Relaxed crystal structures

CaAl2Te4 (I-4), relaxed in HSEsol:
{"group": "I-4", "cell": {"a": 7.079, "c": 9.121}, "sites": [["Ca", "2a", 0, 0, 0], ["Al", "2b", 0, 0, 0.5], ["Al", "2c", 0, 0.5, 0.25], ["Te", "8g", 0.2242, 0.2108, 0.6544]]}

BeAl2Te4 (I-4), relaxed in HSEsol:
{"group": "I-4", "cell": {"a": 5.806, "c": 11.646}, "sites": [["Be", "2a", 0, 0, 0], ["Al", "2b", 0, 0, 0.5], ["Al", "2c", 0, 0.5, 0.25], ["Te", "8g", 0.2465, 0.2788, 0.6276]]}

LiAlSiTe4 (I-4), relaxed in HSEsol:
{"group": "I-4", "cell": {"a": 6.407, "c": 10.569}, "sites": [["Li", "2a", 0, 0, 0], ["Al", "2b", 0, 0, 0.5], ["Si", "2c", 0, 0.5, 0.25], ["Te", "8g", 0.2495, 0.2322, 0.6353]]}

MgAl2Te4 (I-42m), relaxed in HSEsol:
{"group": "I-42m", "cell": {"a": 5.918, "c": 12.549}, "sites": [["Mg", "2a", 0, 0, 0], ["Al", "4d", 0, 0.5, 0.25], ["Te", "8i", 0.2731, 0.2731, 0.1243]]}

MgAl2Te4 (R-3m), relaxed in HSEsol:
{"group": "R-3m", "cell": {"a": 4.197, "c": 42.245}, "sites": [["Mg", "3a", 0, 0, 0], ["Al", "6c", 0, 0, 0.2378], ["Te", "6c", 0, 0, 0.2971], ["Te", "6c", 0, 0, 0.1232]]}
